Relaxed structures from a DFT study of these cases:
- the reaction O-H* + HfCp(NMe2)3 → O-Hf(C5H5)(NMe2)2* + HNMe2 (HfCp(NMe2)3 = (cyclopentadienyl)tris(dimethylamido)hafnium) on β-Si3N4(0001) with 6.0 OH and 6.0 NH per nm²
- the reaction O-H* + HfCp(NMe2)3 → O-Hf(NMe2)3* + CpH (HfCp(NMe2)3 = (cyclopentadienyl)tris(dimethylamido)hafnium) on β-Si3N4(0001) with 6.0 OH and 6.0 NH per nm²
- (cyclopentadienyl)tris(dimethylamido)hafnium adsorbed on β-Si3N4(0001) with 6.0 OH and 6.0 NH per nm²

They can include metastable forms and reference structures, such as a clean host or a free molecule. Learned potentials proposed many of the starting structures, and made any amorphous part.

A slab (C6H53HfN63O9Si45), relaxed in r2SCAN+rVV10 with the first 60 atoms held:
177
Lattice="13.1581 0 0 -6.5791 11.3953 0 0 0 30" pbc="T T F"
H 10.907 0.976 6
H 6.859 1.361 6
H 1.971 1.461 6
H 4.328 4.775 6
H 0.28 5.159 6
H 8.55 5.26 6
H -2.251 8.573 6
H 6.859 8.958 6
H 1.971 9.058 6
H 4.546 1.866 6.36
H -0.657 2.727 6.36
H 9.269 3.005 6.359
H -2.033 5.664 6.36
H 5.922 6.525 6.36
H 2.689 6.803 6.359
H 4.546 9.463 6.36
H -0.657 10.323 6.36
H -3.89 10.602 6.359
N 8.772 0 7.197
Si 10.487 0.212 7.197
Si 7.731 1.379 7.197
Si 1.52 2.207 7.197
N -0.203 2.392 7.197
N 4.609 2.426 7.197
N 8.752 2.779 7.197
N 2.193 3.798 7.197
Si 3.908 4.011 7.197
Si 1.152 5.177 7.197
Si 8.099 6.006 7.197
N -1.97 6.225 7.197
N 6.376 6.191 7.197
N 2.173 6.577 7.197
N -4.386 7.597 7.197
Si -2.672 7.809 7.197
Si 7.731 8.975 7.197
Si 1.52 9.804 7.197
N -0.203 9.989 7.197
N 4.609 10.023 7.197
N -4.406 10.375 7.197
N 4.386 0 8.649
N 10.985 1.02 8.649
N 1.97 1.372 8.649
N 6.783 1.406 8.649
Si 5.059 1.591 8.649
Si -1.152 2.42 8.649
Si 9.251 3.586 8.649
N -2.193 3.799 8.649
N 4.406 4.818 8.649
N 0.203 5.205 8.649
N 8.549 5.171 8.649
Si -1.52 5.389 8.649
Si 5.427 6.218 8.649
Si 2.672 7.384 8.649
N 4.386 7.597 8.649
N -2.173 8.617 8.649
N 1.97 8.969 8.649
N 6.782 9.003 8.649
Si 5.059 9.188 8.649
Si -1.152 10.017 8.649
Si -3.908 11.183 8.649
N 8.772 0 10.123
Si 10.494 0.198 10.098
Si 7.74 1.39 10.098
Si 1.511 2.212 10.104
N -0.217 2.396 10.101
N 4.615 2.412 10.097
N 8.769 2.789 10.098
N 2.194 3.803 10.117
Si 3.913 3.998 10.095
Si 1.16 5.191 10.096
Si 8.085 6.007 10.098
N -1.967 6.207 10.098
N 6.359 6.192 10.098
N 2.184 6.592 10.1
N -4.384 7.594 10.119
Si -2.665 7.796 10.101
Si 7.739 8.982 10.096
Si 1.501 9.806 10.099
N -0.224 9.995 10.102
N 4.612 10.004 10.099
N -4.399 10.388 10.101
N 11 0.993 11.549
N 6.799 1.431 11.549
N 4.417 4.795 11.545
N 0.218 5.231 11.546
N 8.521 5.168 11.548
N 6.79 8.98 11.537
N 1.961 1.394 11.558
Si 5.075 1.586 11.559
Si -1.155 2.403 11.567
Si 9.251 3.602 11.559
Si -1.505 5.388 11.561
Si 5.414 6.206 11.56
Si 2.66 7.405 11.563
N -2.166 8.591 11.554
N 1.938 8.975 11.553
Si 5.079 9.178 11.558
Si -1.176 10.005 11.565
Si -3.926 11.204 11.567
N 4.38 0.005 11.656
N -2.187 3.795 11.663
N 4.38 7.594 11.664
N -4.455 10.325 12.923
Si 10.469 0.219 13.012
Si 7.733 1.364 13.013
Si 1.552 2.199 13.046
N -0.161 2.416 12.985
N 4.57 2.446 12.969
N 8.768 2.731 12.966
Si 3.888 4.022 13.006
Si 1.15 5.161 13.009
Si 8.114 6.007 13.016
N -2.024 6.242 12.963
N 6.407 6.21 12.972
N 2.175 6.538 12.974
Si -2.698 7.83 13.028
Si 7.727 8.948 13.007
Si 1.528 9.817 13.018
N -0.174 10.022 12.969
N 4.565 10.036 12.966
N 2.191 3.808 13.141
N 8.765 7.587 13.15
N 8.77 0.001 13.154
H 4.097 1.82 13.621
H 9.543 2.629 13.621
H -0.454 3.159 13.621
H -2.496 5.62 13.619
H 2.955 6.435 13.624
H 6.114 6.941 13.621
H 4.095 9.413 13.623
H -0.493 10.724 13.635
H -4.107 10.692 13.8
H 11.85 1.439 14.155
H 6.005 1.971 14.208
H 8.454 4.216 14.222
H 5.28 5.212 14.194
H -0.588 5.756 14.191
H 1.868 8.029 14.225
H 6.02 9.558 14.209
O 10.945 1.102 14.301
O 2.082 1.382 14.326
O 6.752 1.356 14.318
O 4.368 4.888 14.309
O 0.151 5.132 14.305
O 8.629 5.168 14.319
O 6.739 8.911 14.31
H -1.298 8.97 14.252
O 2.045 8.98 14.322
O -2.204 8.638 14.352
H -1.057 11.272 15.817
H -2.709 10.637 15.894
H 3.168 3.878 16.222
H 1.774 4.953 16.242
H 5.865 10.566 16.172
H -0.495 0.915 16.321
Hf 2.195 1.352 16.349
C -1.95 11.205 16.451
N 4.14 1.129 16.823
C 2.298 4.182 16.82
C 6.299 11.349 16.807
H 6.037 2.056 16.902
H 7.699 9.056 16.938
N -5.434 11.163 17.002
N 1.433 3.048 17.107
H -0.352 4.158 17.266
H -1.69 10.6 17.331
C 5.139 1.911 17.518
C -5.123 9.876 17.586
H 2.684 4.639 17.742
H -4.048 9.773 17.737
H 4.741 2.892 17.783
C 0.247 3.435 17.837
H 5.75 11.347 17.76
H -0.375 2.566 18.052
H 5.456 1.415 18.446
H -5.613 9.758 18.562
H 0.507 3.907 18.794

A slab (C6H53HfN63O9Si45), relaxed in r2SCAN+rVV10 with the first 60 atoms held:
177
Lattice="13.1581 0 0 -6.5791 11.3953 0 0 0 30" pbc="T T F"
H 10.907 0.976 6
H 6.859 1.361 6
H 1.971 1.461 6
H 4.328 4.775 6
H 0.28 5.159 6
H 8.55 5.26 6
H -2.251 8.573 6
H 6.859 8.958 6
H 1.971 9.058 6
H 4.546 1.866 6.36
H -0.657 2.727 6.36
H 9.268 3.005 6.359
H -2.033 5.664 6.36
H 5.922 6.525 6.36
H 2.69 6.803 6.359
H 4.546 9.463 6.36
H -0.657 10.323 6.36
H -3.89 10.602 6.359
N 8.772 0 7.197
Si 10.487 0.212 7.197
Si 7.731 1.378 7.197
Si 1.52 2.207 7.197
N -0.203 2.392 7.197
N 4.609 2.426 7.197
N 8.752 2.779 7.197
N 2.193 3.798 7.197
Si 3.908 4.011 7.197
Si 1.152 5.177 7.197
Si 8.099 6.006 7.197
N -1.97 6.225 7.197
N 6.376 6.19 7.197
N 2.173 6.577 7.197
N -4.386 7.597 7.197
Si -2.672 7.809 7.197
Si 7.731 8.975 7.197
Si 1.52 9.804 7.197
N -0.203 9.989 7.197
N 4.609 10.023 7.197
N -4.406 10.375 7.197
N 4.386 0 8.649
N 10.985 1.02 8.649
N 1.97 1.372 8.649
N 6.782 1.406 8.649
Si 5.059 1.591 8.649
Si -1.152 2.42 8.649
Si 9.251 3.586 8.649
N -2.193 3.798 8.649
N 4.406 4.818 8.649
N 0.203 5.205 8.649
N 8.549 5.171 8.649
Si -1.52 5.39 8.649
Si 5.427 6.218 8.649
Si 2.672 7.384 8.649
N 4.386 7.597 8.649
N -2.173 8.617 8.649
N 1.97 8.969 8.649
N 6.782 9.003 8.649
Si 5.059 9.188 8.649
Si -1.152 10.017 8.649
Si -3.908 11.183 8.649
N 8.772 0 10.123
Si 10.494 0.198 10.098
Si 7.74 1.391 10.098
Si 1.511 2.211 10.105
N -0.217 2.396 10.101
N 4.615 2.412 10.098
N 8.768 2.789 10.099
N 2.194 3.803 10.117
Si 3.913 3.998 10.096
Si 1.16 5.19 10.096
Si 8.084 6.007 10.098
N -1.967 6.207 10.098
N 6.358 6.192 10.099
N 2.184 6.592 10.101
N -4.384 7.594 10.118
Si -2.665 7.797 10.101
Si 7.738 8.983 10.096
Si 1.501 9.807 10.099
N -0.224 9.995 10.103
N 4.612 10.005 10.1
N -4.399 10.388 10.101
N 11 0.993 11.549
N 6.798 1.431 11.55
N 4.416 4.795 11.546
N 0.218 5.229 11.546
N 8.521 5.168 11.548
N 6.79 8.98 11.537
N 1.961 1.394 11.559
Si 5.075 1.586 11.559
Si -1.155 2.403 11.568
Si 9.251 3.602 11.56
Si -1.504 5.388 11.561
Si 5.414 6.205 11.561
Si 2.66 7.405 11.564
N -2.166 8.592 11.554
N 1.938 8.975 11.553
Si 5.078 9.177 11.559
Si -1.176 10.005 11.566
Si -3.926 11.204 11.568
N 4.38 0.005 11.657
N -2.187 3.796 11.664
N 4.379 7.594 11.665
N -4.455 10.325 12.923
Si 10.469 0.219 13.012
Si 7.733 1.364 13.013
Si 1.551 2.199 13.047
N -0.161 2.415 12.986
N 4.57 2.446 12.969
N 8.768 2.731 12.966
Si 3.887 4.022 13.007
Si 1.149 5.16 13.01
Si 8.114 6.007 13.016
N -2.02 6.244 12.963
N 6.407 6.209 12.972
N 2.171 6.54 12.975
Si -2.697 7.83 13.027
Si 7.727 8.947 13.006
Si 1.529 9.817 13.018
N -0.174 10.019 12.97
N 4.566 10.037 12.966
N 2.191 3.808 13.141
N 8.765 7.586 13.149
N 8.77 0.002 13.153
H 4.098 1.82 13.623
H 9.543 2.629 13.621
H -0.455 3.158 13.621
H -2.494 5.622 13.618
H 2.948 6.439 13.627
H 6.114 6.94 13.622
H 4.098 9.414 13.625
H -0.492 10.722 13.636
H -4.101 10.686 13.799
H 11.85 1.437 14.158
H 6.006 1.971 14.212
H 8.453 4.217 14.224
H 5.279 5.21 14.198
H -0.586 5.755 14.198
H 1.866 8.033 14.23
H 6.023 9.558 14.211
O 10.944 1.101 14.302
O 2.08 1.383 14.328
O 6.753 1.356 14.319
O 4.366 4.887 14.31
O 0.152 5.128 14.308
O 8.63 5.168 14.319
O 6.74 8.908 14.31
H -1.298 8.968 14.255
O 2.048 8.983 14.323
O -2.205 8.638 14.352
H -1.035 11.246 15.806
H -2.687 10.611 15.882
H 3.171 3.874 16.216
H 5.872 10.558 16.17
H -0.476 0.905 16.333
Hf 2.212 1.326 16.35
H 1.763 4.928 16.281
C -1.929 11.179 16.439
N 4.16 1.103 16.808
C 2.316 4.162 16.84
C 6.312 11.332 16.81
H 6.058 2.024 16.897
H 7.701 9.031 16.928
N -5.42 11.138 17.001
N 1.476 3.014 17.148
H -1.67 10.575 17.32
H -0.316 4.1 17.385
C 5.156 1.887 17.506
C -5.114 9.847 17.578
H -4.039 9.738 17.724
H 4.758 2.87 17.76
H 2.722 4.621 17.753
H 5.766 11.327 17.764
C 0.314 3.379 17.924
H -0.289 2.5 18.154
H 5.463 1.397 18.44
H -5.601 9.725 18.555
H 0.603 3.844 18.877

A slab (C11H59HfN63O9Si45), relaxed in r2SCAN+rVV10 with the first 60 atoms held:
188
Lattice="13.1581 0 0 -6.5791 11.3953 0 0 0 30" pbc="T T F"
H 10.907 0.976 6
H 6.859 1.361 6
H 1.971 1.461 6
H 4.328 4.775 6
H 0.28 5.159 6
H 8.55 5.26 6
H -2.251 8.573 6
H 6.859 8.958 6
H 1.971 9.058 6
H 4.546 1.866 6.36
H -0.657 2.727 6.36
H 9.269 3.005 6.359
H -2.033 5.664 6.36
H 5.922 6.525 6.36
H 2.689 6.803 6.359
H 4.546 9.463 6.36
H -0.657 10.323 6.36
H -3.89 10.602 6.359
N 8.772 0 7.197
Si 10.487 0.212 7.197
Si 7.731 1.379 7.197
Si 1.52 2.207 7.197
N -0.203 2.392 7.197
N 4.609 2.426 7.197
N 8.752 2.779 7.197
N 2.193 3.798 7.197
Si 3.908 4.011 7.197
Si 1.152 5.177 7.197
Si 8.099 6.006 7.197
N -1.97 6.225 7.197
N 6.376 6.191 7.197
N 2.173 6.577 7.197
N -4.386 7.597 7.197
Si -2.672 7.809 7.197
Si 7.731 8.975 7.197
Si 1.52 9.804 7.197
N -0.203 9.989 7.197
N 4.609 10.023 7.197
N -4.406 10.375 7.197
N 4.386 0 8.649
N 10.985 1.02 8.649
N 1.97 1.372 8.649
N 6.783 1.406 8.649
Si 5.059 1.591 8.649
Si -1.152 2.42 8.649
Si 9.251 3.586 8.649
N -2.193 3.799 8.649
N 4.406 4.818 8.649
N 0.203 5.205 8.649
N 8.549 5.171 8.649
Si -1.52 5.389 8.649
Si 5.427 6.218 8.649
Si 2.672 7.384 8.649
N 4.386 7.597 8.649
N -2.173 8.617 8.649
N 1.97 8.969 8.649
N 6.782 9.003 8.649
Si 5.059 9.188 8.649
Si -1.152 10.017 8.649
Si -3.908 11.183 8.649
N 8.772 0.001 10.129
Si 10.494 0.198 10.098
Si 7.738 1.392 10.099
Si 1.513 2.211 10.105
N -0.217 2.399 10.098
N 4.619 2.415 10.097
N 8.768 2.79 10.1
N 2.195 3.805 10.115
Si 3.914 3.998 10.096
Si 1.16 5.189 10.096
Si 8.084 6.006 10.098
N -1.967 6.207 10.097
N 6.359 6.191 10.098
N 2.181 6.594 10.1
N -4.384 7.592 10.121
Si -2.665 7.798 10.102
Si 7.738 8.982 10.098
Si 1.501 9.807 10.098
N -0.223 9.993 10.102
N 4.612 10.004 10.1
N -4.393 10.381 10.099
N 1.961 1.395 11.547
N 4.421 4.792 11.548
N 0.217 5.231 11.548
N 6.791 8.973 11.541
N 4.384 0.008 11.639
N 11.005 0.989 11.552
N 6.8 1.437 11.554
Si 5.072 1.589 11.561
Si -1.149 2.402 11.565
Si 9.251 3.603 11.561
N 8.517 5.169 11.553
Si -1.505 5.384 11.557
Si 5.413 6.205 11.557
Si 2.659 7.405 11.561
N -2.166 8.593 11.559
N 1.936 8.976 11.555
Si 5.082 9.172 11.555
Si -1.178 10.011 11.563
Si -3.926 11.207 11.565
N -2.187 3.792 11.661
N 4.377 7.592 11.66
N -4.444 10.346 12.935
Si 10.477 0.212 13.014
Si 7.734 1.363 13.017
N -0.16 2.416 12.986
N 4.564 2.435 12.983
N 8.774 2.729 12.973
Si 3.883 4.015 13.008
Si 1.155 5.156 13.007
Si 8.113 6.02 13.016
N -2.035 6.232 12.957
N 6.404 6.224 12.974
N 2.177 6.539 12.975
Si -2.692 7.827 13.032
Si 7.739 8.975 13.014
Si 1.526 9.819 13.019
N -0.176 10.033 12.971
N 4.561 10.024 12.967
Si 1.567 2.173 13.067
N 2.189 3.805 13.138
N 8.777 0.001 13.168
N 8.767 7.6 13.161
H 3.997 1.819 13.58
H 9.557 2.623 13.617
H -0.437 3.189 13.593
H -2.506 5.608 13.611
H 2.967 6.422 13.61
H 6.119 6.974 13.604
H 4.073 9.398 13.608
H -0.49 10.75 13.624
H -4.38 10.964 13.754
H 11.879 1.463 14.068
H 5.962 1.929 14.143
H 5.269 5.257 14.143
H 8.454 4.215 14.192
H -0.584 5.759 14.185
H 1.875 8.015 14.188
H -1.26 8.963 14.209
H 5.997 9.562 14.172
O 10.999 1.084 14.297
O 2.133 1.333 14.285
O 6.736 1.352 14.311
O 4.369 4.907 14.296
O 0.159 5.139 14.311
O 8.617 5.167 14.318
O 2.033 8.968 14.321
O 6.746 8.955 14.318
O -2.146 8.592 14.362
H 1.67 1.386 15.704
H -2.833 10.431 15.69
H 3.834 0.79 15.83
H 12.916 0.077 15.862
H -0.454 2.42 15.988
H 5.501 3.484 16.004
H -1.277 11.227 16.036
C -2.354 11.242 16.247
H 0.893 3.424 16.536
H -5.434 10.635 16.58
C 0.464 0.083 16.698
N 1.229 1.347 16.702
C 0.328 2.515 16.746
H 3.604 4.884 16.709
H 5.798 1.944 16.829
C 5.432 2.961 16.965
N 4.066 2.972 17.461
H 6.481 11.358 17.625
H -0.157 2.599 17.72
H 6.106 3.473 17.667
C 3.605 4.337 17.659
H -2.596 9.038 17.723
N -2.619 11.139 17.683
Hf 2.963 1.411 18.105
H 2.585 4.359 18.054
H -1.049 9.803 18.091
C -2.134 9.895 18.229
H 4.251 4.881 18.365
H -2.352 9.83 19.294
H 0.164 0.989 19.635
C 1.192 1.175 19.904
H 1.304 3.402 19.895
C 1.794 2.451 20.044
C 2.165 0.197 20.195
H -4.558 10.523 20.152
C 3.143 2.26 20.421
C 3.376 0.865 20.501
H 3.871 3.038 20.594
H 4.316 0.396 20.747

A slab (H36N60O9Si45), relaxed in r2SCAN+rVV10 with the first 60 atoms held:
150
Lattice="13.1581 0 0 -6.5791 11.3953 0 0 0 30" pbc="T T F"
H 10.907 0.976 6
H 6.859 1.361 6
H 1.971 1.461 6
H 4.328 4.775 6
H 0.28 5.159 6
H 8.55 5.26 6
H -2.251 8.573 6
H 6.859 8.958 6
H 1.971 9.058 6
H 4.546 1.866 6.36
H -0.657 2.727 6.36
H 9.268 3.005 6.359
H -2.033 5.664 6.36
H 5.922 6.525 6.36
H 2.69 6.803 6.359
H 4.546 9.463 6.36
H -0.657 10.323 6.36
H -3.89 10.602 6.359
N 8.772 0 7.197
Si 10.487 0.212 7.197
Si 7.731 1.378 7.197
Si 1.52 2.207 7.197
N -0.203 2.392 7.197
N 4.609 2.426 7.197
N 8.752 2.779 7.197
N 2.193 3.798 7.197
Si 3.908 4.011 7.197
Si 1.152 5.177 7.197
Si 8.099 6.006 7.197
N -1.97 6.225 7.197
N 6.376 6.19 7.197
N 2.173 6.577 7.197
N -4.386 7.597 7.197
Si -2.672 7.809 7.197
Si 7.731 8.975 7.197
Si 1.52 9.804 7.197
N -0.203 9.989 7.197
N 4.609 10.023 7.197
N -4.406 10.375 7.197
N 4.386 0 8.649
N 10.985 1.02 8.649
N 1.97 1.372 8.649
N 6.782 1.406 8.649
Si 5.059 1.591 8.649
Si -1.152 2.42 8.649
Si 9.251 3.586 8.649
N -2.193 3.798 8.649
N 4.406 4.818 8.649
N 0.203 5.205 8.649
N 8.549 5.171 8.649
Si -1.52 5.39 8.649
Si 5.427 6.218 8.649
Si 2.672 7.384 8.649
N 4.386 7.597 8.649
N -2.173 8.617 8.649
N 1.97 8.969 8.649
N 6.782 9.003 8.649
Si 5.059 9.188 8.649
Si -1.152 10.017 8.649
Si -3.908 11.183 8.649
N 8.771 0 10.121
Si 10.491 0.198 10.097
Si 7.742 1.394 10.098
Si 1.506 2.209 10.096
N -0.218 2.396 10.097
N 4.616 2.409 10.101
N 8.768 2.793 10.101
N 2.196 3.797 10.122
Si 3.917 3.997 10.098
Si 1.161 5.185 10.099
Si 8.084 6.007 10.101
N -1.962 6.213 10.1
N 6.358 6.196 10.098
N 2.183 6.588 10.101
N 8.769 7.597 10.116
Si -2.67 7.8 10.097
Si 7.738 8.988 10.098
Si 1.503 9.807 10.098
N -0.222 9.994 10.099
N 4.61 10.004 10.099
N -4.396 10.39 10.099
N 10.997 0.993 11.548
N 1.948 1.376 11.547
N 6.803 1.429 11.55
N 4.42 4.794 11.549
N -2.191 8.615 11.54
N 1.942 8.972 11.549
N 6.796 9.029 11.548
Si 5.084 1.587 11.563
Si -1.166 2.406 11.556
Si 9.249 3.61 11.567
N 0.222 5.205 11.556
N 8.524 5.176 11.552
Si -1.503 5.395 11.568
Si 5.421 6.206 11.565
Si 2.664 7.404 11.563
Si 5.076 9.184 11.562
Si -1.169 10.002 11.561
Si -3.912 11.199 11.563
N 4.387 0.005 11.663
N -2.187 3.799 11.659
N 4.384 7.596 11.664
N -1.99 6.286 12.93
Si 10.469 0.223 13.015
Si 7.735 1.361 13.017
Si 1.542 2.215 13.009
N -0.163 2.415 12.961
N 4.577 2.445 12.972
N 8.76 2.734 12.968
Si 3.903 4.02 13.013
Si 1.156 5.153 13.004
Si 8.132 6.017 13.027
N 6.42 6.221 12.966
N 2.178 6.529 12.974
Si -2.69 7.826 13.012
Si 7.727 8.96 13.017
Si 1.533 9.816 13.014
N -0.168 10.015 12.963
N 4.563 10.04 12.967
N -4.406 10.34 12.974
N 8.773 0 13.146
N 2.205 3.796 13.147
N -4.389 7.607 13.142
H 4.114 1.824 13.634
H 9.52 2.662 13.643
H -0.486 3.126 13.615
H 2.963 6.428 13.618
H 6.116 6.935 13.628
H 4.097 9.42 13.629
H -3.632 10.236 13.63
H -0.484 10.71 13.638
H -1.986 5.756 13.794
H 1.875 0.442 14.247
H 11.857 1.388 14.233
H 5.265 5.214 14.243
H 1.86 8.031 14.226
H 6.015 9.562 14.241
O 10.938 1.088 14.318
O 6.757 1.322 14.324
O 2.055 1.394 14.324
H 6.034 1.965 14.254
H 8.417 4.246 14.278
O 4.35 4.893 14.319
O 0.134 5.113 14.299
O 8.608 5.193 14.346
O -2.248 8.694 14.323
O 6.744 8.925 14.319
H -1.317 8.958 14.287
O 2.055 8.978 14.316
H 0.559 4.862 15.125

A slab (C11H59HfN63O9Si45), relaxed in r2SCAN+rVV10 with the first 60 atoms held:
188
Lattice="13.1581 0 0 -6.5791 11.3953 0 0 0 30" pbc="T T F"
H 10.907 0.976 6
H 6.859 1.361 6
H 1.971 1.461 6
H 4.328 4.775 6
H 0.28 5.159 6
H 8.55 5.26 6
H -2.251 8.573 6
H 6.859 8.958 6
H 1.971 9.058 6
H 4.546 1.866 6.36
H -0.657 2.727 6.36
H 9.268 3.005 6.359
H -2.033 5.664 6.36
H 5.922 6.525 6.36
H 2.69 6.803 6.359
H 4.546 9.463 6.36
H -0.657 10.323 6.36
H -3.89 10.602 6.359
N 8.772 0 7.197
Si 10.487 0.212 7.197
Si 7.731 1.378 7.197
Si 1.52 2.207 7.197
N -0.203 2.392 7.197
N 4.609 2.426 7.197
N 8.752 2.779 7.197
N 2.193 3.798 7.197
Si 3.908 4.011 7.197
Si 1.152 5.177 7.197
Si 8.099 6.006 7.197
N -1.97 6.225 7.197
N 6.376 6.19 7.197
N 2.173 6.577 7.197
N -4.386 7.597 7.197
Si -2.672 7.809 7.197
Si 7.731 8.975 7.197
Si 1.52 9.804 7.197
N -0.203 9.989 7.197
N 4.609 10.023 7.197
N -4.406 10.375 7.197
N 4.386 0 8.649
N 10.985 1.02 8.649
N 1.97 1.372 8.649
N 6.782 1.406 8.649
Si 5.059 1.591 8.649
Si -1.152 2.42 8.649
Si 9.251 3.586 8.649
N -2.193 3.798 8.649
N 4.406 4.818 8.649
N 0.203 5.205 8.649
N 8.549 5.171 8.649
Si -1.52 5.39 8.649
Si 5.427 6.218 8.649
Si 2.672 7.384 8.649
N 4.386 7.597 8.649
N -2.173 8.617 8.649
N 1.97 8.969 8.649
N 6.782 9.003 8.649
Si 5.059 9.188 8.649
Si -1.152 10.017 8.649
Si -3.908 11.183 8.649
Si 10.488 0.198 10.094
Si 7.74 1.393 10.094
Si 1.517 2.206 10.127
N -0.211 2.381 10.098
N 4.613 2.41 10.097
N 8.765 2.79 10.097
N 2.199 3.798 10.119
Si 3.915 3.999 10.092
Si 1.162 5.182 10.096
Si 8.087 6.008 10.098
N -1.965 6.212 10.098
N 6.361 6.197 10.093
N 2.186 6.586 10.099
N -4.387 7.597 10.113
Si -2.668 7.799 10.098
Si 7.737 8.985 10.094
Si 1.499 9.806 10.095
N -0.226 9.995 10.102
N 4.609 10.004 10.1
N -4.407 10.399 10.113
N 2.188 11.394 10.117
N 10.988 0.993 11.543
N 6.796 1.433 11.543
N 4.429 4.799 11.536
N 0.223 5.206 11.541
N 8.528 5.173 11.547
N -2.202 8.621 11.543
N 1.938 8.97 11.547
N 6.786 8.975 11.532
N 1.969 1.408 11.613
Si 5.073 1.583 11.553
Si -1.157 2.398 11.558
Si 9.259 3.609 11.555
N -2.184 3.789 11.638
Si -1.5 5.383 11.559
Si 5.425 6.215 11.555
Si 2.655 7.397 11.563
Si 5.076 9.18 11.559
Si -1.185 10.007 11.559
Si -3.937 11.212 11.585
N 4.374 0.008 11.667
N 4.376 7.596 11.673
N -1.999 6.269 12.912
Si 10.47 0.231 13.006
Si 7.742 1.366 12.998
N -0.167 2.412 12.952
N 4.578 2.444 12.972
N 8.77 2.735 12.958
Si 3.903 4.029 12.994
Si 1.134 5.141 13.005
Si 8.144 6.01 13.022
N 6.428 6.224 12.957
N 2.159 6.532 12.976
Si -2.68 7.818 13.017
Si 7.729 8.945 12.998
Si 1.525 9.817 13.003
N -0.176 10.021 12.96
N 4.576 10.046 12.98
N -4.5 10.366 12.957
Si 1.52 2.214 13.115
N 2.215 3.81 13.15
N -4.379 7.603 13.146
N 2.188 11.392 13.128
H 4.066 1.832 13.604
H 9.538 2.653 13.622
H 2.953 6.418 13.606
H 6.141 6.961 13.602
H 4.065 9.424 13.608
H -0.481 10.742 13.611
H -0.602 2.966 13.683
H -1.819 5.8 13.792
H -4.374 10.868 13.83
H 5.992 1.974 14.094
H 5.346 5.24 14.079
H 5.974 9.478 14.15
H 8.427 4.221 14.227
H 1.866 8.023 14.186
H -1.236 8.906 14.198
O 10.825 1.131 14.315
O 6.741 1.372 14.293
O 4.449 4.892 14.273
O 0.114 5.099 14.28
O 8.581 5.172 14.348
O -2.147 8.6 14.345
O 6.723 8.868 14.287
O 2.04 8.975 14.31
H 4.123 0.069 14.548
O 1.89 1.52 14.546
H 11.718 1.187 14.698
H 0.457 4.554 15.038
C -2.284 11.371 15.622
H -1.329 10.828 15.711
H 2.296 5.529 15.789
H 5.155 10.623 15.755
H 6.925 10.61 15.799
H 3.143 4.004 15.953
H -3.672 9.626 16.041
H 5.129 2.029 16.175
C 6.033 10.947 16.329
C 4.446 1.227 16.416
C 2.384 4.635 16.418
C -3.313 10.593 16.364
N -0.537 0.995 16.508
N 1.11 3.935 16.549
Hf 1.289 1.886 16.557
H 10.531 1.111 16.718
H -0.035 5.688 16.821
C 11.439 1.432 17.239
H 11.407 2.518 17.318
C 0.165 4.734 17.323
H 5.992 10.413 17.29
H -0.784 4.214 17.437
H 2.762 4.967 17.395
C -3.61 11.241 17.514
C 3.719 1.111 17.555
H 11.416 1.016 18.253
H 0.555 4.955 18.323
H -4.235 10.869 18.312
H 3.758 1.782 18.4
N 1.171 1.932 18.664
H 0.136 0.114 18.921
H 2.316 3.683 18.93
C 0.639 0.884 19.505
C 1.853 2.885 19.51
H 1.431 0.39 20.097
H 2.648 2.409 20.113
H -0.083 1.281 20.234
H 1.163 3.349 20.231
